Relaxed structures: R-3c InF3(10-11) on Pnma GeSe(100)

2 cells of InF3(10-11) on 3 of GeSe(100), with [1-10-1] along [011]; the film is strained by +3.3% and −4.1% in the plane and +0.7% along its normal. The learned potential PET-MAD placed the film on the substrate, for up to three pairs of terminations. DFT then relaxed up to 6 Å on each side of the interface, with the rest of the substrate held and the rest of the film rigid, and the same atoms of each slab alone.

The interface (60 F, 30 Ge, 20 In and 30 Se atoms), relaxed in r2SCAN+rVV10:
140
Lattice="3.7854 4.5711 0 -7.5709 4.5711 0 0 0 64" pbc="T T F"
Ge -0.952 2.819 7.179
Ge -4.738 7.391 7.179
Ge -0.952 7.391 7.179
Se -6.628 4.536 7.391
Se -2.842 4.536 7.391
Se 0.943 4.536 7.391
Se -0.948 2.262 9.652
Se -4.734 6.833 9.652
Se -0.948 6.833 9.652
Ge -6.627 5.123 9.868
Ge -2.841 5.123 9.868
Ge 0.944 5.123 9.868
Ge -4.732 4.04 12.696
Ge -0.946 4.04 12.696
Ge 2.839 4.04 12.696
Se -2.839 2.337 12.964
Se 0.946 2.337 12.964
Se -2.839 6.908 12.964
Se -4.732 4.623 15.192
Se -0.946 4.623 15.192
Se 2.839 4.623 15.192
Ge -2.839 1.754 15.46
Ge 0.946 1.754 15.46
Ge -2.839 6.325 15.46
Ge -0.946 2.817 18.148
Ge -4.732 7.388 18.148
Ge -0.946 7.388 18.148
Se -6.625 4.519 18.416
Se -2.839 4.519 18.416
Se 0.946 4.519 18.416
Se -0.946 2.234 20.644
Se -4.732 6.805 20.644
Se -0.946 6.805 20.644
Ge -6.625 5.103 20.912
Ge -2.839 5.103 20.912
Ge 0.946 5.103 20.912
Ge -4.732 4.04 23.6
Ge -0.946 4.04 23.6
Ge 2.839 4.04 23.6
Se -2.839 2.337 23.868
Se 0.946 2.337 23.868
Se -2.839 6.908 23.868
Se -4.732 4.623 26.096
Se -0.946 4.623 26.096
Se 2.839 4.623 26.096
Ge -2.839 1.754 26.364
Ge 0.946 1.754 26.364
Ge -2.839 6.325 26.364
Ge -0.892 2.866 29.117
Ge -4.75 7.426 29.118
Ge -0.872 7.382 29.108
Se -2.793 4.544 29.317
Se -6.598 4.52 29.416
Se 0.982 4.575 29.369
Se -0.898 2.297 31.645
Se -4.695 6.81 31.618
Se -0.905 6.877 31.566
Ge -2.759 5.092 31.847
Ge -6.6 5.266 31.764
Ge 0.948 5.181 31.945
F -4.389 4.583 34.057
F 2.862 5.041 34.128
F -2.75 6.645 34.212
In -6.501 4.155 34.32
F 0.478 6.343 34.318
F -6.141 6.107 35.042
In 1.594 5.491 35.708
In -4.164 5.89 35.729
F -4.031 7.996 35.867
F 0.674 3.76 36.238
F -5.084 3.902 36.281
F -0.615 1.324 36.919
F -2.431 5.736 36.85
F 0.451 6.354 37.258
F -5.171 6.241 37.589
In -1.32 7.165 37.928
In 0.627 2.613 37.983
F -1.109 3.692 38.375
F -3.035 8.221 38.385
F -3.964 3.983 38.984
F 1.709 4.093 38.977
F 0.106 1.523 39.657
F -1.786 6.094 39.657
In -2.205 4.082 40.079
In -4.098 8.653 40.079
F -2.624 2.07 40.502
F -4.517 6.641 40.502
F -6.092 4.117 41.125
F -0.414 4.117 41.125
F -3.201 4.477 41.846
F 2.477 4.477 41.846
In -4.944 5.499 42.203
In 0.734 5.499 42.203
F 0.884 1.948 42.561
F -1.009 6.519 42.561
F -1.897 2.311 43.276
F -3.79 6.882 43.276
F -5.367 4.365 43.908
F 0.311 4.365 43.908
In -0.109 2.352 44.329
In -2.001 6.923 44.329
F -0.527 0.34 44.752
F -2.42 4.911 44.752
F 1.683 2.387 45.376
F -0.21 6.958 45.376
F -1.104 2.748 46.097
F -2.997 7.319 46.097
In -2.847 3.77 46.453
In 2.832 3.77 46.453
F -4.59 4.789 46.812
F 1.088 4.789 46.812
F 0.2 0.581 47.526
F -1.693 5.152 47.526
F -3.27 2.635 48.159
F -5.163 7.206 48.159
In -5.582 5.193 48.58
In 0.096 5.193 48.58
F -0.323 3.181 49.003
F -2.216 7.752 49.003
F 1.894 5.191 49.614
F -3.798 5.253 49.656
F -6.638 5.627 50.321
F -0.908 5.621 50.324
In -0.864 2.049 50.694
In -2.64 6.674 50.698
F -4.392 7.642 51.119
F -2.7 2.847 51.23
F 0.284 3.479 51.663
F -5.343 3.487 51.913
F -2.778 5.434 52.331
F -1.073 0.805 52.4
In 1.993 3.49 52.793
In -3.583 3.636 52.997
F -1.581 3.185 53.613
F -5.172 6.306 53.55
F -0.644 6.588 54.009
F 0.904 4.272 54.361
F -3.21 4.676 54.78
In -1.096 4.752 54.879
F -0.84 4.767 56.792

The strained slab of R-3c InF3(10-11) alone (60 F and 20 In atoms), relaxed in r2SCAN+rVV10:
80
Lattice="3.7854 4.5711 0 -7.5709 4.5711 0 0 0 36" pbc="T T F"
F -4.773 4.684 6.57
F 2.851 4.989 6.76
F -3.066 6.793 6.756
F -3.15 2.332 7.263
In -6.646 4.192 7.284
F 1.295 1.591 7.853
In 1.551 5.575 8.338
In -4.239 5.88 8.32
F -4.177 7.975 8.698
F 0.643 3.839 8.888
F -5.1 3.887 8.905
F -2.454 5.803 9.374
F -0.647 1.306 9.582
F 0.44 6.284 10.027
F -5.203 6.156 10.246
In 0.623 2.606 10.598
In -1.319 7.136 10.583
F -1.117 3.683 11.012
F -3.012 8.208 11.039
F -3.963 3.98 11.614
F 1.708 4.056 11.624
F 0.1 1.507 12.299
F -1.792 6.078 12.299
In -2.211 4.065 12.72
In -4.104 8.636 12.72
F -2.63 2.053 13.144
F -4.523 6.624 13.144
F -6.098 4.1 13.767
F -0.42 4.1 13.767
F -3.207 4.461 14.488
F 2.471 4.461 14.488
In -4.95 5.483 14.845
In 0.728 5.483 14.845
F 0.878 1.931 15.203
F -1.015 6.503 15.203
F -1.903 2.294 15.918
F -3.796 6.865 15.918
F -5.373 4.348 16.55
F 0.305 4.348 16.55
In -0.115 2.335 16.971
In -2.007 6.906 16.971
F -0.533 0.323 17.394
F -2.426 4.894 17.394
F 1.677 2.37 18.017
F -0.216 6.942 18.017
F -1.11 2.731 18.739
F -3.003 7.302 18.739
In -2.853 3.753 19.095
In 2.825 3.753 19.095
F -4.596 4.773 19.454
F 1.082 4.773 19.454
F 0.194 0.564 20.168
F -1.699 5.136 20.168
F -3.276 2.618 20.801
F -5.169 7.189 20.801
In -5.588 5.177 21.222
In 0.09 5.177 21.222
F -0.329 3.165 21.645
F -2.222 7.736 21.645
F -3.804 5.237 22.298
F 1.888 5.174 22.256
F -6.644 5.611 22.963
F -0.914 5.604 22.966
In -0.87 2.033 23.336
In -2.646 6.658 23.34
F -4.398 7.626 23.761
F -2.706 2.83 23.872
F 0.278 3.463 24.305
F -5.349 3.471 24.555
F -1.079 0.788 25.042
F -2.784 5.418 24.973
In 1.987 3.474 25.435
In -3.589 3.62 25.639
F -5.178 6.29 26.192
F -1.587 3.169 26.255
F -0.65 6.571 26.651
F 0.898 4.255 27.003
F -3.216 4.659 27.422
In -1.102 4.735 27.521
F -0.846 4.751 29.434

The interface (60 F, 30 Ge, 20 In and 30 Se atoms), relaxed in r2SCAN+rVV10:
140
Lattice="3.7854 4.5711 0 -7.5709 4.5711 0 0 0 64" pbc="T T F"
Ge -0.952 2.819 7.617
Ge -4.738 7.391 7.617
Ge -0.952 7.391 7.617
Se -6.628 4.536 7.829
Se -2.842 4.536 7.829
Se 0.943 4.536 7.829
Se -0.948 2.262 10.09
Se -4.734 6.833 10.09
Se -0.948 6.833 10.09
Ge -6.627 5.123 10.305
Ge -2.841 5.123 10.305
Ge 0.944 5.123 10.305
Ge -4.732 4.04 13.133
Ge -0.946 4.04 13.133
Ge 2.839 4.04 13.133
Se -2.839 2.337 13.401
Se 0.946 2.337 13.401
Se -2.839 6.908 13.401
Se -4.732 4.623 15.629
Se -0.946 4.623 15.629
Se 2.839 4.623 15.629
Ge -2.839 1.754 15.897
Ge 0.946 1.754 15.897
Ge -2.839 6.325 15.897
Ge -0.946 2.817 18.585
Ge -4.732 7.388 18.585
Ge -0.946 7.388 18.585
Se -6.625 4.519 18.853
Se -2.839 4.519 18.853
Se 0.946 4.519 18.853
Se -0.946 2.234 21.081
Se -4.732 6.805 21.081
Se -0.946 6.805 21.081
Ge -6.625 5.103 21.349
Ge -2.839 5.103 21.349
Ge 0.946 5.103 21.349
Ge -4.732 4.04 24.037
Ge -0.946 4.04 24.037
Ge 2.839 4.04 24.037
Se -2.839 2.337 24.305
Se 0.946 2.337 24.305
Se -2.839 6.908 24.305
Se -4.732 4.623 26.534
Se -0.946 4.623 26.534
Se 2.839 4.623 26.534
Ge -2.839 1.754 26.801
Ge 0.946 1.754 26.801
Ge -2.839 6.325 26.801
Ge -0.999 2.953 29.54
Ge -4.728 7.479 29.502
Ge -1.001 7.414 29.646
Se -2.878 4.543 29.7
Se 0.907 4.602 29.814
Se -6.64 4.611 29.86
Se -4.727 6.909 31.96
Se -0.978 6.801 32.159
Se -1.045 2.164 32.301
Ge 0.824 4.986 32.344
Ge -2.906 5.139 32.321
Ge -6.526 5.189 32.383
F -3.178 5.944 34.366
F 1.234 2.329 34.527
F 3.075 4.665 34.854
In -0.718 2.261 35.029
In -3.246 7.654 35.361
F -0.674 4.312 35.507
F -2.69 2.055 35.717
F -5.723 4.607 35.678
F -1.805 6.732 36.633
F -4.638 7.219 36.753
F -0.048 1.918 36.999
In -0.151 5.596 37.082
In -5.788 5.679 37.474
F 1.551 4.586 37.705
F -3.988 4.702 37.711
F -1.223 4.291 38.318
F -6.896 4.163 38.373
F -3.421 2.225 38.728
F -5.394 6.702 39.221
In -2.983 4.148 39.411
In 2.652 4.158 39.41
F -0.729 1.59 39.843
F -2.596 6.158 39.854
F -4.786 4.094 40.462
F 0.892 4.094 40.462
F -1.999 3.733 41.183
F -3.892 8.304 41.183
In -0.257 2.711 41.54
In -2.149 7.282 41.54
F -6.084 6.262 41.898
F -0.406 6.262 41.898
F -1.41 1.329 42.613
F -3.303 5.9 42.613
F -5.511 3.846 43.245
F 0.167 3.846 43.245
In -5.092 5.859 43.666
In 0.586 5.859 43.666
F -2.78 3.3 44.09
F -4.673 7.871 44.09
F 0.688 1.252 44.713
F -1.205 5.823 44.713
F -4.096 5.463 45.434
F 1.582 5.463 45.434
In -2.354 4.441 45.791
In 3.324 4.441 45.791
F -0.61 3.421 46.149
F -2.503 7.992 46.149
F -3.507 3.058 46.864
F 2.171 3.058 46.864
F -0.037 1.004 47.496
F -1.93 5.575 47.496
In 0.382 3.017 47.917
In -1.511 7.588 47.917
F -4.877 5.029 48.34
F 0.801 5.029 48.34
F -1.409 2.982 48.964
F -3.302 7.553 48.964
F -4.301 2.621 49.685
F 1.377 2.621 49.685
In -2.529 1.549 50.045
In -4.443 6.185 50.02
F -2.677 5.173 50.343
F -0.715 0.692 50.591
F -5.449 4.739 51.136
F 0.156 4.75 51.257
F -2.256 2.734 51.694
F -3.946 7.321 51.71
In -1.745 4.699 52.115
In -7.18 4.713 52.29
F -1.282 6.647 52.65
F 0.851 2.115 52.883
F -3.517 4.631 53.225
F 2.41 4.717 53.313
F -1.078 3.758 53.862
F -6.244 4.013 53.975
In -4.368 3.086 54.337
In 0.907 3.742 54.281
F 0.404 5.828 54.58
F 1.467 2.862 55.903
F -4.133 3.62 56.196

The strained slab of R-3c InF3(10-11) alone (60 F and 20 In atoms), relaxed in r2SCAN+rVV10:
80
Lattice="3.7854 4.5711 0 -7.5709 4.5711 0 0 0 38.4" pbc="T T F"
F -0.891 2.583 7.689
F -2.868 6.48 8.19
F 3.167 4.699 9.351
In -0.935 2.207 9.565
In -3.126 7.633 9.697
F -0.542 4.2 10.132
F -5.652 4.628 10.104
F -2.794 2.136 10.441
F -4.694 7.104 10.909
F -1.874 6.637 11.126
F 0.071 1.906 11.362
In -0.206 5.531 11.672
In -5.712 5.623 11.924
F -3.939 4.632 12.22
F 1.581 4.572 12.232
F -3.114 8.732 12.835
F -1.207 4.173 12.895
F -3.487 2.15 13.335
F -5.307 6.696 13.632
In -2.982 4.083 13.949
In 2.674 4.147 13.933
F -0.697 1.57 14.358
F -2.58 6.102 14.387
F -4.772 4.052 14.992
F 0.906 4.052 14.992
F -1.985 3.691 15.713
F -3.878 8.262 15.713
In -0.242 2.669 16.07
In -2.135 7.24 16.07
F -6.07 6.22 16.428
F -0.392 6.22 16.428
F -1.396 1.286 17.142
F -3.289 5.858 17.142
F -5.497 3.804 17.775
F 0.181 3.804 17.775
In -5.077 5.817 18.196
In 0.601 5.817 18.196
F -2.766 3.257 18.619
F -4.659 7.829 18.619
F 0.702 1.21 19.242
F -1.191 5.781 19.242
F -4.082 5.421 19.964
F 1.596 5.421 19.964
In -2.339 4.399 20.32
In 3.339 4.399 20.32
F -0.596 3.379 20.679
F -2.489 7.95 20.679
F -3.493 3.016 21.393
F 2.185 3.016 21.393
F -0.023 0.962 22.026
F -1.916 5.534 22.026
In 0.396 2.975 22.447
In -1.496 7.546 22.447
F -4.863 4.987 22.87
F 0.815 4.987 22.87
F -1.395 2.94 23.493
F -3.288 7.511 23.493
F 1.392 2.579 24.214
F -0.501 7.151 24.214
In -4.428 6.143 24.55
In 1.27 6.078 24.575
F -2.663 5.131 24.872
F -0.7 0.65 25.121
F -5.435 4.697 25.666
F 0.171 4.708 25.787
F -2.242 2.692 26.224
F -3.932 7.279 26.24
In -1.731 4.657 26.645
In -7.166 4.67 26.819
F -1.268 6.605 27.179
F 0.866 2.073 27.413
F -3.503 4.589 27.754
F 2.425 4.675 27.843
F -1.063 3.716 28.392
F -6.229 3.971 28.505
In 0.922 3.7 28.811
In -4.354 3.044 28.866
F 0.418 5.786 29.109
F 1.482 2.821 30.432
F -4.118 3.578 30.726

The interface (60 F, 30 Ge, 20 In and 30 Se atoms), relaxed in r2SCAN+rVV10:
140
Lattice="3.7854 4.5711 0 -7.5709 4.5711 0 0 0 64" pbc="T T F"
Ge -0.952 2.819 7.046
Ge -4.738 7.391 7.046
Ge -0.952 7.391 7.046
Se -6.628 4.536 7.258
Se -2.842 4.536 7.258
Se 0.943 4.536 7.258
Se -0.948 2.262 9.519
Se -4.734 6.833 9.519
Se -0.948 6.833 9.519
Ge -6.627 5.123 9.735
Ge -2.841 5.123 9.735
Ge 0.944 5.123 9.735
Ge -4.732 4.04 12.562
Ge -0.946 4.04 12.562
Ge 2.839 4.04 12.562
Se -2.839 2.337 12.83
Se 0.946 2.337 12.83
Se -2.839 6.908 12.83
Se -4.732 4.623 15.058
Se -0.946 4.623 15.058
Se 2.839 4.623 15.058
Ge -2.839 1.754 15.326
Ge 0.946 1.754 15.326
Ge -2.839 6.325 15.326
Ge -0.946 2.817 18.014
Ge -4.732 7.388 18.014
Ge -0.946 7.388 18.014
Se -6.625 4.519 18.282
Se -2.839 4.519 18.282
Se 0.946 4.519 18.282
Se -0.946 2.234 20.511
Se -4.732 6.805 20.511
Se -0.946 6.805 20.511
Ge -6.625 5.103 20.778
Ge -2.839 5.103 20.778
Ge 0.946 5.103 20.778
Ge -4.732 4.04 23.466
Ge -0.946 4.04 23.466
Ge 2.839 4.04 23.466
Se -2.839 2.337 23.734
Se 0.946 2.337 23.734
Se -2.839 6.908 23.734
Se -4.732 4.623 25.963
Se -0.946 4.623 25.963
Se 2.839 4.623 25.963
Ge -2.839 1.754 26.23
Ge 0.946 1.754 26.23
Ge -2.839 6.325 26.23
Ge -4.657 7.866 28.629
Ge -4.801 2.998 29.042
Ge -0.938 3.001 29.019
Se 0.934 4.796 29.139
Se -2.88 4.682 29.215
Se -6.593 4.8 29.198
Se -0.989 2.56 31.52
Se -4.696 6.907 31.541
Se -0.977 6.962 31.548
Ge -2.759 5.124 31.738
Ge 0.958 5.327 31.657
Ge -6.748 5.421 32.046
F 0.842 1.827 33.859
In -4.772 7.27 34.099
F -4.327 5.137 34.344
F 1.664 4.418 34.519
F -1.048 5.254 34.649
F -3.133 8.39 34.739
In 0.164 4.468 35.967
In -5.453 4.643 36.007
F -5.315 6.768 36.068
F -0.497 2.564 36.391
F -1.748 7.233 36.626
F -3.665 4.763 37.086
F 1.797 4.801 37.166
F -6.692 4.936 37.648
F -0.859 4.964 37.736
In -0.727 1.528 38.189
In -2.528 6.103 38.195
F -2.455 2.592 38.569
F -4.278 7.136 38.609
F 0.469 2.898 39.199
F -1.484 7.504 39.336
F -3.04 5.009 39.901
F 2.638 5.009 39.901
In -3.459 2.996 40.322
In 2.219 2.996 40.322
F -5.771 5.555 40.745
F -0.093 5.555 40.745
F -1.668 3.031 41.368
F -3.561 7.602 41.368
F -4.455 3.392 42.089
F 1.223 3.392 42.089
In -6.198 4.414 42.446
In -0.52 4.414 42.446
F -0.37 0.862 42.804
F -2.263 5.433 42.804
F -5.044 5.796 43.519
F 0.634 5.796 43.519
F -0.943 3.279 44.151
F -2.836 7.85 44.151
In -1.363 1.266 44.572
In -3.255 5.837 44.572
F -3.674 3.825 44.996
F 2.004 3.825 44.996
F 0.429 1.301 45.619
F -1.464 5.872 45.619
F -2.358 1.662 46.34
F -4.251 6.233 46.34
In -4.101 2.684 46.697
In 1.577 2.684 46.697
F -5.844 3.704 47.055
F -0.166 3.703 47.055
F -2.947 4.066 47.77
F 2.731 4.066 47.77
F 1.154 1.549 48.402
F -0.739 6.12 48.402
In -1.158 4.107 48.823
In -3.051 8.679 48.823
F -1.577 2.095 49.246
F -3.47 6.666 49.246
F 0.61 4.142 49.93
F -5.051 4.185 49.899
F -2.195 4.539 50.545
F 3.499 4.556 50.577
In -3.933 5.595 50.941
In 1.729 5.536 50.961
F -5.691 6.581 51.39
F 0.059 6.632 51.467
F -2.829 7.019 52.034
F -0.968 2.288 52.131
F 1.56 4.354 52.72
F -4.185 4.468 52.663
In 0.808 2.475 53.139
F -1.136 4.991 53.15
In -1.101 7.136 53.156
F -6.221 5.384 54.028
F -3.278 2.872 54.48
F -0.22 3.182 54.782
F -2.286 6.515 54.764
In -1.921 4.393 54.991
F -1.861 4.533 56.932

The strained slab of R-3c InF3(10-11) alone (60 F and 20 In atoms), relaxed in r2SCAN+rVV10:
80
Lattice="3.7854 4.5711 0 -7.5709 4.5711 0 0 0 38.4" pbc="T T F"
F -3.675 7.468 7.064
F 1.268 3.793 8.819
F -4.515 5.224 8.845
In -4.469 7.366 8.805
F -7.26 4.506 9.531
F -0.273 6.198 9.588
In 0.276 4.559 10.476
In -5.477 4.673 10.588
F -5.245 6.804 10.649
F -0.438 2.687 10.944
F -2.286 7.274 10.99
F -3.67 4.678 11.605
F 1.983 4.824 11.584
F -0.848 5.062 12.202
F -6.538 5.084 12.342
In -0.677 1.581 12.717
In -2.561 6.094 12.689
F -2.431 2.598 13.095
F -4.282 7.149 13.136
F 0.45 2.996 13.743
F -1.437 7.507 13.742
F -3.044 5.035 14.412
F 2.634 5.035 14.412
In -3.463 3.022 14.833
In 2.215 3.022 14.833
F -5.775 5.581 15.256
F -0.096 5.581 15.256
F -1.672 3.057 15.879
F -3.564 7.628 15.879
F -4.458 3.418 16.601
F 1.22 3.418 16.601
In -6.201 4.44 16.957
In -0.523 4.44 16.957
F -0.374 0.888 17.316
F -2.267 5.459 17.316
F -5.047 5.822 18.03
F 0.631 5.822 18.03
F -0.947 3.305 18.662
F -2.84 7.876 18.662
In -1.366 1.292 19.084
In -3.259 5.863 19.084
F -3.678 3.851 19.507
F 2.001 3.851 19.507
F 0.425 1.327 20.13
F -1.467 5.898 20.13
F -2.361 1.688 20.851
F -4.254 6.259 20.851
In -4.104 2.71 21.208
In 1.574 2.71 21.208
F -5.848 3.729 21.566
F -0.17 3.729 21.566
F -2.951 4.092 22.281
F 2.728 4.092 22.281
F 1.15 1.575 22.913
F -0.743 6.146 22.913
In -6.84 4.133 23.334
In -1.162 4.133 23.334
F -1.581 2.121 23.758
F -3.473 6.692 23.758
F -5.055 4.211 24.41
F 0.607 4.168 24.441
F -2.198 4.565 25.056
F 3.495 4.582 25.088
In -3.936 5.62 25.452
In 1.725 5.562 25.472
F -5.695 6.607 25.901
F 0.056 6.658 25.978
F -2.832 7.045 26.545
F -0.971 2.314 26.642
F 1.557 4.38 27.231
F -4.189 4.494 27.174
In 0.804 2.501 27.65
F -1.14 5.017 27.661
In -1.105 7.162 27.667
F -6.224 5.41 28.539
F -3.282 2.898 28.991
F -0.224 3.208 29.294
F -2.29 6.541 29.275
In -1.925 4.419 29.502
F -1.865 4.559 31.443
